Relaxed structures from a DFT study of Na on B's site in Al7BN8 (Cm)

They can include metastable forms and reference structures, such as a clean host or a free molecule. Learned potentials proposed many of the starting structures, and made any amorphous part.

A periodic cell (42 Al, 6 B and 48 N atoms), relaxed in r2SCAN:
96
Lattice="9.7657 0 0.0055 4.8829 -9.1373 0.0027 -0.0177 0 -10.5579" pbc="T T T"
Al 5.002 -6.092 -10.533
N 12.89 -6.092 -10.529
N 8.007 -3.046 -10.532
Al 9.885 -3.046 -10.53
N 3.124 0 -10.534
Al 5.002 0 -10.533
N 5.486 -7.64 -9.634
Al 7.368 -7.647 -9.642
N 10.369 -7.589 -9.631
Al 12.251 -7.582 -9.639
Al 2.485 -4.601 -9.644
N 10.369 -4.594 -9.631
N 5.486 -4.543 -9.634
Al 7.368 -4.536 -9.642
Al 7.368 -1.556 -9.642
Al 2.485 -1.49 -9.644
N 5.486 -1.548 -9.634
N 10.369 -1.497 -9.631
Al 4.95 -7.603 -7.855
Al 9.833 -7.626 -7.852
Al 4.95 -4.58 -7.855
Al 9.833 -4.557 -7.852
Al 4.95 -1.511 -7.855
Al 9.833 -1.535 -7.852
N 7.915 -7.741 -7.797
N 12.798 -7.488 -7.794
N 3.032 -4.695 -7.799
N 7.915 -4.443 -7.797
N 7.915 -1.649 -7.797
N 3.032 -1.397 -7.799
N 5.538 -6.092 -6.991
Al 7.379 -6.092 -6.979
N 10.584 -6.092 -7.009
B 12.213 -6.092 -6.992
Al 2.496 -3.046 -6.982
N 5.701 -3.046 -7.012
B 7.331 -3.046 -6.994
N 10.421 -3.046 -6.988
N 0.818 0 -7.015
B 2.448 0 -6.997
N 5.538 0 -6.991
Al 7.379 0 -6.979
N 12.742 -6.092 -5.394
N 7.859 -3.046 -5.397
N 2.977 0 -5.4
Al 4.876 -6.092 -5.275
N 8.015 -6.092 -5.253
Al 9.893 -6.092 -5.251
N 3.133 -3.046 -5.255
Al 5.011 -3.046 -5.254
Al 9.759 -3.046 -5.273
Al 0.128 0 -5.257
Al 4.876 0 -5.275
N 8.016 0 -5.253
N 5.495 -7.589 -4.355
Al 7.377 -7.582 -4.363
N 10.378 -7.64 -4.352
Al 12.26 -7.647 -4.36
N 5.495 -4.594 -4.355
Al 7.377 -4.601 -4.363
Al 2.494 -4.536 -4.366
N 10.378 -4.543 -4.352
Al 2.494 -1.556 -4.365
N 5.495 -1.497 -4.355
Al 7.377 -1.49 -4.363
N 10.378 -1.548 -4.352
Al 4.959 -7.626 -2.576
Al 9.842 -7.603 -2.573
Al 4.959 -4.557 -2.576
Al 9.842 -4.58 -2.573
Al 4.959 -1.535 -2.576
Al 9.842 -1.511 -2.574
N 12.807 -7.741 -2.515
N 7.924 -7.488 -2.518
N 7.924 -4.695 -2.518
N 3.041 -4.443 -2.52
N 3.041 -1.649 -2.52
N 7.924 -1.397 -2.518
N 5.71 -6.092 -1.733
B 7.339 -6.092 -1.715
N 10.43 -6.092 -1.709
Al 12.27 -6.092 -1.697
B 2.457 -3.046 -1.718
N 5.547 -3.046 -1.712
Al 7.387 -3.046 -1.7
N 10.593 -3.046 -1.73
N 0.664 0 -1.715
Al 2.505 0 -1.703
N 5.71 0 -1.733
B 7.339 0 -1.715
N 7.868 -6.092 -0.118
N 2.985 -3.046 -0.121
N 7.868 0 -0.118
Al 9.768 -6.092 0.006
Al 4.885 -3.046 0.004
Al 0.002 0 0.001

A periodic cell (42 Al, 5 B, 48 N and 1 Na atoms, charge -2), relaxed in r2SCAN:
96
Lattice="9.7657 0 0.0055 4.8829 -9.1373 0.0027 -0.0177 0 -10.5579" pbc="T T T"
Al 5.002 -6.077 -10.538
Al 9.741 -6.097 -10.546
N 12.899 -6.084 -10.535
N 8.017 -3.055 -10.538
Al 9.886 -3.061 -10.534
Al 4.858 -3.043 -10.548
Al 0.015 0 -10.549
N 3.116 -0.001 -10.527
Al 5.002 0 -10.542
Al 7.379 -7.568 -9.697
N 10.425 -7.598 -9.691
Al 12.27 -7.587 -9.666
Al 2.497 -1.571 -9.699
Al 7.385 -1.553 -9.668
N 5.539 -1.54 -9.694
N 5.485 -7.623 -9.64
Al 2.487 -4.607 -9.627
N 10.364 -4.603 -9.62
N 5.482 -4.536 -9.623
Al 7.37 -4.533 -9.624
N 10.368 -1.514 -9.637
N 8.104 -7.251 -8.079
N 3.22 -1.888 -8.08
Al 4.873 -7.594 -7.859
Al 9.885 -7.559 -7.902
Al 5.001 -1.579 -7.904
Al 9.755 -1.544 -7.855
N 12.723 -7.47 -7.814
N 3.019 -4.791 -7.781
Al 4.925 -4.573 -7.845
Al 9.808 -4.567 -7.842
N 7.902 -4.349 -7.778
N 7.838 -1.671 -7.818
N 5.534 -6.091 -7
N 10.606 -6.069 -6.99
B 12.21 -6.1 -7.016
Al 7.385 -6.006 -7.012
Al 2.501 -3.135 -7.014
N 5.722 -3.07 -6.992
B 7.325 -3.041 -7.017
N 10.417 -3.047 -6.998
N 0.368 0.001 -7.025
Na 2.609 0.001 -7.037
N 5.473 -0.001 -6.992
Al 7.4 -0.002 -6.969
N 12.767 -6.102 -5.383
N 7.884 -3.038 -5.385
Al 4.89 -6.103 -5.28
N 8.002 -6.093 -5.255
Al 9.885 -6.094 -5.258
N 3.119 -3.047 -5.258
Al 5.002 -3.045 -5.259
Al 9.773 -3.036 -5.278
Al 0.054 -0.001 -5.252
Al 4.914 0 -5.189
N 7.934 -0.001 -5.194
N 3.128 -0.001 -4.871
Al 2.499 -4.554 -4.381
N 5.501 -4.597 -4.362
Al 7.382 -4.585 -4.378
N 10.383 -4.542 -4.36
N 5.483 -7.593 -4.34
Al 7.379 -7.568 -4.28
N 10.414 -7.593 -4.326
Al 12.264 -7.626 -4.337
Al 2.496 -1.572 -4.283
N 5.531 -1.544 -4.328
Al 7.381 -1.514 -4.34
N 10.366 -1.546 -4.338
Al 4.958 -7.622 -2.566
Al 9.832 -7.587 -2.572
Al 4.956 -4.562 -2.587
Al 9.838 -4.576 -2.585
Al 4.948 -1.551 -2.574
Al 9.843 -1.516 -2.563
N 12.811 -7.744 -2.492
N 7.917 -7.423 -2.453
N 7.926 -4.667 -2.545
N 3.044 -4.473 -2.548
N 3.033 -1.718 -2.456
N 7.931 -1.398 -2.495
N 5.701 -6.08 -1.737
B 7.359 -6.071 -1.71
N 10.431 -6.077 -1.707
Al 12.271 -6.09 -1.696
B 2.476 -3.07 -1.712
N 5.548 -3.06 -1.709
Al 7.387 -3.05 -1.698
N 10.584 -3.058 -1.733
N 0.679 0 -1.718
Al 2.521 -0.002 -1.716
N 5.702 0 -1.748
B 7.353 -0.002 -1.715
N 7.859 -6.036 -0.184
N 2.977 -3.104 -0.186
N 7.904 -0.002 -0.129

A periodic cell (42 Al, 5 B, 48 N and 1 Na atoms, atomic moments summing to 1.4 μB), relaxed in r2SCAN:
96
Lattice="9.7657 0 0.0055 4.8829 -9.1373 0.0027 -0.0177 0 -10.5579" pbc="T T T"
Al 5.008 -6.076 -10.544
N 12.907 -6.092 -10.538
Al 9.89 -3.062 -10.54
N 8.023 -3.046 -10.541
N 3.121 -0.002 -10.512
Al 5.008 0 -10.544
Al 7.373 -7.568 -9.728
N 10.413 -7.59 -9.684
Al 12.265 -7.59 -9.681
Al 2.491 -1.574 -9.727
N 5.529 -1.546 -9.687
Al 7.38 -1.549 -9.683
N 5.489 -7.63 -9.637
Al 2.492 -4.618 -9.638
N 10.372 -4.598 -9.619
N 5.488 -4.539 -9.622
Al 7.373 -4.519 -9.636
N 10.371 -1.508 -9.633
N 8.089 -7.252 -8.071
N 3.2 -1.885 -8.072
Al 4.862 -7.548 -7.888
Al 9.904 -7.55 -7.903
Al 4.937 -4.58 -7.85
Al 5.012 -1.591 -7.908
Al 9.741 -1.592 -7.884
N 12.725 -7.496 -7.809
N 3.03 -4.799 -7.786
Al 9.822 -4.56 -7.847
N 7.915 -4.347 -7.784
N 7.835 -1.651 -7.811
N 5.54 -6.098 -6.994
N 10.607 -6.067 -6.989
B 12.215 -6.094 -6.996
Al 7.38 -5.972 -6.99
Al 2.497 -3.165 -6.999
N 5.721 -3.072 -6.995
B 7.33 -3.045 -7.002
N 10.422 -3.042 -6.99
N 0.334 -0.001 -7.014
Na 2.61 -0.001 -7.046
N 5.421 -0.002 -6.999
Al 7.335 -0.005 -6.974
N 12.761 -6.102 -5.391
N 7.877 -3.038 -5.393
Al 4.885 -6.095 -5.274
N 8.006 -6.094 -5.253
Al 9.889 -6.089 -5.251
Al 5.007 -3.05 -5.255
N 3.123 -3.047 -5.259
Al 9.766 -3.044 -5.271
Al 0.037 -0.001 -5.19
Al 4.933 0 -5.193
N 7.93 -0.001 -5.224
N 3.106 -0.001 -4.874
Al 2.5 -4.556 -4.373
N 5.503 -4.598 -4.361
Al 7.382 -4.583 -4.368
N 10.386 -4.541 -4.36
N 5.485 -7.59 -4.341
N 10.401 -7.604 -4.33
Al 12.26 -7.623 -4.338
Al 7.368 -7.53 -4.256
Al 2.484 -1.611 -4.264
N 5.517 -1.534 -4.332
Al 7.377 -1.515 -4.34
N 10.367 -1.549 -4.34
Al 4.956 -7.621 -2.558
Al 9.847 -7.587 -2.561
Al 4.963 -4.562 -2.584
Al 9.845 -4.575 -2.583
Al 4.964 -1.55 -2.563
Al 9.84 -1.517 -2.556
N 12.812 -7.746 -2.503
N 7.932 -4.677 -2.54
N 3.05 -4.464 -2.545
N 3.046 -1.7 -2.455
N 7.93 -1.394 -2.506
N 7.93 -7.438 -2.45
N 5.712 -6.083 -1.737
B 7.361 -6.066 -1.711
N 10.441 -6.075 -1.711
Al 12.278 -6.089 -1.7
B 2.475 -3.077 -1.716
N 5.558 -3.061 -1.713
Al 7.394 -3.051 -1.702
N 10.594 -3.053 -1.735
N 0.682 0 -1.718
Al 2.521 -0.001 -1.7
N 5.708 0.001 -1.745
B 7.353 -0.002 -1.723
N 7.872 -6.032 -0.176
N 2.988 -3.104 -0.183
N 7.899 -0.001 -0.133
Al 9.773 -6.084 -0.001
Al 4.888 -3.052 -0.002
Al 0.025 -0.001 -0.001

A periodic cell (42 Al, 5 B, 48 N and 1 Na atoms, charge +2), relaxed in r2SCAN:
96
Lattice="9.7657 0 0.0055 4.8829 -9.1373 0.0027 -0.0177 0 -10.5579" pbc="T T T"
Al 4.855 -9.111 -10.535
N 7.992 -9.108 -10.541
Al 9.882 -9.125 -10.532
Al 5.003 -6.076 -10.539
N 12.907 -6.074 -10.531
Al 4.871 -3.069 -10.548
Al 9.841 -3.079 -10.538
N 7.99 -3.039 -10.544
Al 2.36 -1.53 -10.08
N 10.414 -7.581 -9.722
Al 12.246 -7.563 -9.682
Al 7.385 -7.52 -9.723
Al 7.325 -1.556 -9.689
N 5.498 -7.622 -9.633
Al 2.466 -4.621 -9.627
N 10.349 -4.596 -9.627
N 5.498 -4.542 -9.624
Al 7.374 -4.525 -9.628
N 5.422 -1.55 -9.631
N 10.373 -1.513 -9.617
N 8.148 -7.18 -8.116
Al 4.807 -7.501 -7.904
Al 9.937 -7.498 -7.932
N 12.722 -7.336 -7.851
Al 4.946 -4.563 -7.857
Al 9.812 -4.535 -7.852
Al 9.674 -1.558 -7.869
N 3.046 -4.658 -7.806
N 7.906 -4.309 -7.773
N 7.77 -1.68 -7.841
Al 5.308 -1.465 -7.799
Na 7.1 -8.797 -7.185
N 10.595 -9.001 -7.059
N 4.961 -9.101 -7.034
Al 12.502 -9.052 -6.994
N 5.545 -6.082 -6.997
B 12.188 -6.075 -7.024
Al 7.39 -5.955 -7.042
N 10.615 -6.005 -6.989
N 5.693 -3.078 -6.957
B 7.335 -3.033 -7.018
N 10.438 -2.991 -7
N 3.489 -1.488 -6.909
Al 2.477 -3.205 -6.823
N 3.452 -0.828 -5.783
N 12.745 -6.157 -5.364
N 7.883 -3.02 -5.393
Al 4.86 -6.112 -5.295
N 7.999 -6.086 -5.283
Al 9.878 -6.099 -5.275
Al 9.768 -3.04 -5.271
Al 5.196 -0.018 -5.34
Al 4.984 -3.129 -5.216
Al 9.734 -0.019 -5.217
N 3.116 -3.266 -5.124
N 7.872 -0.015 -5.148
N 5.503 -7.637 -4.35
Al 7.395 -4.539 -4.388
N 10.407 -1.529 -4.356
N 10.327 -7.641 -4.348
Al 12.217 -7.643 -4.311
N 5.527 -4.654 -4.339
Al 12.21 -4.69 -4.286
N 10.341 -4.56 -4.349
Al 2.483 -1.78 -4.286
N 5.477 -1.56 -4.339
Al 7.36 -1.537 -4.319
Al 7.252 -7.221 -4.118
Al 9.852 -7.614 -2.562
Al 4.947 -4.57 -2.575
Al 9.814 -4.593 -2.575
Al 4.951 -1.545 -2.558
Al 9.837 -1.519 -2.563
N 12.786 -7.749 -2.488
Al 4.916 -7.641 -2.542
N 7.951 -7.487 -2.48
N 7.904 -4.685 -2.545
N 3.026 -4.475 -2.49
N 3.038 -1.656 -2.497
N 7.925 -1.41 -2.5
Al 7.379 -9.11 -1.748
N 5.702 -6.095 -1.748
N 10.422 -6.089 -1.723
Al 12.254 -6.104 -1.665
B 7.326 -5.995 -1.685
B 2.444 -3.137 -1.736
N 5.534 -3.059 -1.71
Al 7.371 -3.052 -1.704
N 10.586 -3.061 -1.73
N 0.662 -0.01 -1.699
N 5.705 -0.018 -1.737
B 7.336 -0.015 -1.707
N 7.853 -6.017 -0.215
N 2.991 -3.112 -0.163
N 7.871 -0.01 -0.113
Al 9.75 -6.088 -0.007

A periodic cell (42 Al, 5 B, 48 N and 1 Na atoms, charge +2, atomic moments summing to 1.4 μB), relaxed in r2SCAN:
96
Lattice="9.7657 0 0.0055 4.8829 -9.1373 0.0027 -0.0177 0 -10.5579" pbc="T T T"
Al 4.885 -9.136 -10.538
Al 9.871 -9.136 -10.546
N 12.911 -6.097 -10.537
N 8.029 -3.039 -10.54
N 3.093 0 -10.476
Al 7.399 -7.495 -9.758
Al 2.518 -1.644 -9.762
N 10.418 -7.592 -9.713
Al 12.24 -7.61 -9.728
N 5.535 -1.543 -9.717
Al 7.357 -1.527 -9.732
N 5.501 -7.621 -9.626
Al 2.493 -4.619 -9.623
N 10.365 -4.603 -9.601
N 5.483 -4.534 -9.604
Al 7.375 -4.517 -9.62
N 10.386 -1.514 -9.625
N 3.257 -2.038 -8.153
N 8.136 -7.107 -8.147
Al 4.724 -7.229 -8.049
Al 9.609 -1.909 -8.048
Al 9.897 -7.506 -7.944
Al 5.017 -1.631 -7.948
N 12.724 -7.543 -7.83
N 3.025 -4.84 -7.759
Al 9.802 -4.635 -7.832
Al 4.917 -4.503 -7.836
N 7.908 -4.3 -7.756
N 7.844 -1.592 -7.836
Na 2.79 -0.004 -7.71
N 5.398 0 -7.051
N 5.529 -6.07 -6.969
N 10.621 -6.085 -6.966
Al 7.38 -5.967 -7.009
Al 2.498 -3.173 -7.013
N 5.739 -3.052 -6.97
N 10.412 -3.067 -6.968
Al 7.312 0 -7.004
B 12.193 -6.072 -6.949
B 7.309 -3.071 -6.949
N 6.689 -9.132 -5.884
N 12.739 -6.118 -5.386
N 7.857 -3.02 -5.39
Al 4.853 -6.071 -5.253
N 7.98 -6.081 -5.257
Al 9.861 -6.103 -5.25
N 3.098 -3.055 -5.261
Al 9.736 -3.065 -5.251
Al 4.98 -3.034 -5.253
Al 4.895 0.001 -5.28
N 8.003 0 -5.278
N 2.873 0 -5.096
Al 4.931 -9.136 -4.954
N 10.345 -7.652 -4.359
Al 12.231 -7.636 -4.351
Al 2.474 -4.577 -4.377
N 5.482 -4.575 -4.365
Al 7.357 -4.559 -4.374
N 10.365 -4.561 -4.363
N 5.462 -1.483 -4.362
Al 7.349 -1.502 -4.354
N 5.451 -7.531 -4.266
N 10.334 -1.604 -4.266
Al 7.319 -7.415 -4.196
Al 2.435 -1.721 -4.2
Al 9.844 -7.601 -2.557
N 7.912 -4.676 -2.558
Al 9.824 -4.588 -2.59
N 3.029 -4.462 -2.561
Al 4.941 -4.548 -2.592
Al 4.961 -1.534 -2.56
N 12.775 -7.749 -2.518
Al 4.91 -7.602 -2.495
N 7.93 -7.468 -2.457
N 3.047 -1.67 -2.461
Al 9.794 -1.532 -2.494
N 7.895 -1.39 -2.521
N 5.546 -9.136 -1.697
N 10.581 -9.136 -1.741
N 5.704 -6.066 -1.742
N 10.428 -6.079 -1.72
Al 12.26 -6.082 -1.703
B 7.352 -6.024 -1.721
B 2.469 -3.115 -1.724
N 5.544 -3.056 -1.722
Al 7.375 -3.056 -1.705
N 10.585 -3.069 -1.74
Al 2.506 -0.001 -1.675
B 7.33 -0.001 -1.728
N 7.857 -6 -0.225
N 2.975 -3.139 -0.23
N 7.906 0 -0.159
Al 9.757 -6.085 -0.006
Al 5.026 -6.039 -0.013
Al 4.874 -3.052 -0.008
Al 9.91 -3.098 -0.009

A periodic cell (42 Al, 5 B, 48 N and 1 Na atoms, charge -1, atomic moments summing to 0.7 μB), relaxed in r2SCAN:
96
Lattice="9.7657 0 0.0055 4.8829 -9.1373 0.0027 -0.0177 0 -10.5579" pbc="T T T"
Al 9.746 -6.094 -10.551
Al 5.007 -6.076 -10.544
N 12.904 -6.092 -10.536
N 8.02 -3.051 -10.538
Al 9.888 -3.065 -10.54
N 3.117 -0.001 -10.526
Al 5.003 -0.002 -10.543
Al 7.385 -7.564 -9.711
N 10.421 -7.598 -9.685
Al 12.268 -7.594 -9.677
Al 2.499 -1.576 -9.718
N 5.535 -1.544 -9.688
Al 7.381 -1.55 -9.68
N 5.489 -7.631 -9.645
Al 2.49 -4.614 -9.633
N 10.369 -4.603 -9.621
N 5.487 -4.539 -9.623
Al 7.374 -4.531 -9.629
N 10.372 -1.511 -9.639
N 8.081 -7.256 -8.075
N 3.195 -1.885 -8.077
Al 9.869 -7.554 -7.907
Al 4.875 -7.546 -7.889
Al 4.988 -1.585 -7.909
Al 9.749 -1.595 -7.885
N 12.735 -7.495 -7.808
N 3.025 -4.803 -7.784
Al 4.932 -4.571 -7.849
Al 9.813 -4.572 -7.847
N 7.906 -4.34 -7.778
N 7.842 -1.647 -7.812
N 5.54 -6.089 -6.995
N 10.61 -6.078 -6.993
B 12.214 -6.101 -7.002
Al 7.389 -5.991 -7.008
Al 2.501 -3.153 -7.009
N 5.724 -3.064 -6.998
N 10.419 -3.052 -6.993
B 7.329 -3.04 -7.009
N 0.329 -0.002 -7.019
Na 2.606 0.001 -7.049
N 5.432 -0.001 -6.996
Al 7.334 -0.003 -6.97
N 12.767 -6.105 -5.385
N 7.883 -3.035 -5.388
Al 4.889 -6.091 -5.276
N 8.004 -6.091 -5.258
Al 9.888 -6.098 -5.256
N 3.121 -3.049 -5.261
Al 5.005 -3.043 -5.259
Al 9.77 -3.049 -5.272
Al 0.058 -0.001 -5.193
Al 4.895 -0.001 -5.191
N 7.945 -0.001 -5.222
N 3.093 -0.002 -4.89
Al 2.501 -4.557 -4.377
N 5.505 -4.592 -4.363
Al 7.385 -4.584 -4.375
N 10.387 -4.548 -4.36
N 5.485 -7.584 -4.341
Al 7.38 -7.554 -4.274
N 10.409 -7.606 -4.332
Al 12.263 -7.627 -4.339
Al 2.497 -1.587 -4.275
N 10.368 -1.556 -4.338
N 5.525 -1.534 -4.334
Al 7.38 -1.514 -4.342
Al 4.958 -7.62 -2.562
Al 9.837 -7.59 -2.569
Al 4.96 -4.561 -2.587
Al 9.842 -4.58 -2.584
Al 4.953 -1.55 -2.572
Al 9.843 -1.52 -2.559
N 12.813 -7.748 -2.5
N 7.922 -7.427 -2.456
N 7.93 -4.669 -2.546
N 3.048 -4.473 -2.548
N 3.037 -1.717 -2.458
N 7.931 -1.395 -2.503
N 5.707 -6.081 -1.74
B 7.363 -6.068 -1.714
N 10.437 -6.08 -1.708
Al 12.274 -6.092 -1.699
B 2.478 -3.075 -1.714
N 5.553 -3.059 -1.712
Al 7.39 -3.05 -1.701
N 10.589 -3.059 -1.735
N 0.683 -0.001 -1.724
Al 2.525 -0.002 -1.717
N 5.704 -0.001 -1.747
B 7.352 -0.004 -1.724
N 7.864 -6.035 -0.186
N 2.981 -3.109 -0.186
N 7.903 -0.004 -0.135
Al 4.88 -3.049 0.003
Al 0.03 -0.003 -0.004

A periodic cell (42 Al, 5 B, 48 N and 1 Na atoms, charge +1, atomic moments summing to 2.1 μB), relaxed in r2SCAN:
96
Lattice="9.7657 0 0.0055 4.8829 -9.1373 0.0027 -0.0177 0 -10.5579" pbc="T T T"
Al -0.003 -0.002 -10.553
Al 5.001 -6.075 -10.545
N 12.902 -6.092 -10.541
Al 9.883 -3.064 -10.542
N 8.018 -3.049 -10.542
N 3.116 -0.001 -10.517
Al 5.003 -0.001 -10.547
Al 7.354 -7.576 -9.756
Al 2.471 -1.565 -9.755
N 10.406 -7.588 -9.685
Al 12.265 -7.588 -9.686
N 5.519 -1.551 -9.687
Al 7.378 -1.554 -9.687
N 5.484 -7.628 -9.635
Al 2.486 -4.624 -9.645
N 10.371 -4.6 -9.623
N 5.488 -4.538 -9.626
Al 7.369 -4.518 -9.641
N 10.366 -1.512 -9.632
N 8.106 -7.238 -8.08
N 3.215 -1.893 -8.079
Al 4.858 -7.557 -7.883
Al 9.955 -7.552 -7.899
Al 4.942 -4.586 -7.856
Al 9.828 -4.553 -7.853
Al 5.063 -1.584 -7.901
Al 9.738 -1.58 -7.88
N 12.72 -7.485 -7.812
N 3.035 -4.788 -7.796
N 7.92 -4.356 -7.791
N 7.829 -1.657 -7.813
Na 7.515 -9.134 -7.043
N 5.537 -6.101 -6.996
N 10.604 -6.058 -6.987
B 12.213 -6.09 -6.994
Al 7.366 -5.951 -6.972
Al 2.483 -3.184 -6.979
N 5.718 -3.079 -6.993
B 7.33 -3.044 -7
N 10.418 -3.037 -6.994
N 0.362 0 -7.014
N 5.434 0.001 -6.995
Al 7.362 -0.002 -6.972
N 12.756 -6.099 -5.394
N 7.871 -3.041 -5.398
Al 4.881 -6.098 -5.273
N 8.003 -6.097 -5.253
Al 5.004 -3.053 -5.251
N 3.12 -3.045 -5.258
Al 9.763 -3.041 -5.271
Al 9.888 -6.087 -5.246
Al 0.038 -0.001 -5.198
Al 4.959 0 -5.192
N 7.93 -0.001 -5.219
N 3.117 -0.001 -4.862
Al 2.498 -4.556 -4.366
N 5.502 -4.6 -4.364
Al 7.38 -4.584 -4.362
N 10.383 -4.538 -4.361
N 5.48 -7.593 -4.34
N 10.401 -7.604 -4.33
Al 12.263 -7.622 -4.333
Al 2.471 -1.625 -4.253
N 5.518 -1.534 -4.334
Al 7.379 -1.516 -4.335
N 10.362 -1.546 -4.338
Al 7.355 -7.516 -4.246
Al 4.954 -7.624 -2.554
Al 9.849 -7.591 -2.559
Al 4.964 -4.561 -2.587
Al 9.846 -4.578 -2.584
Al 4.965 -1.548 -2.563
Al 9.838 -1.516 -2.552
N 12.811 -7.747 -2.502
N 7.932 -4.682 -2.535
N 3.05 -4.459 -2.538
N 3.048 -1.696 -2.454
N 7.93 -1.394 -2.504
N 7.932 -7.443 -2.447
N 5.71 -6.083 -1.735
B 7.351 -6.064 -1.714
N 10.441 -6.078 -1.713
Al 12.276 -6.09 -1.704
B 2.467 -3.08 -1.716
N 5.557 -3.06 -1.716
Al 7.392 -3.05 -1.706
N 10.593 -3.055 -1.733
N 0.678 -0.001 -1.709
Al 2.516 -0.002 -1.708
N 5.705 0 -1.743
B 7.35 -0.002 -1.725
N 7.874 -6.036 -0.167
N 2.989 -3.105 -0.173
N 7.888 -0.003 -0.129
Al 9.774 -6.081 -0.008
Al 4.889 -3.058 -0.011
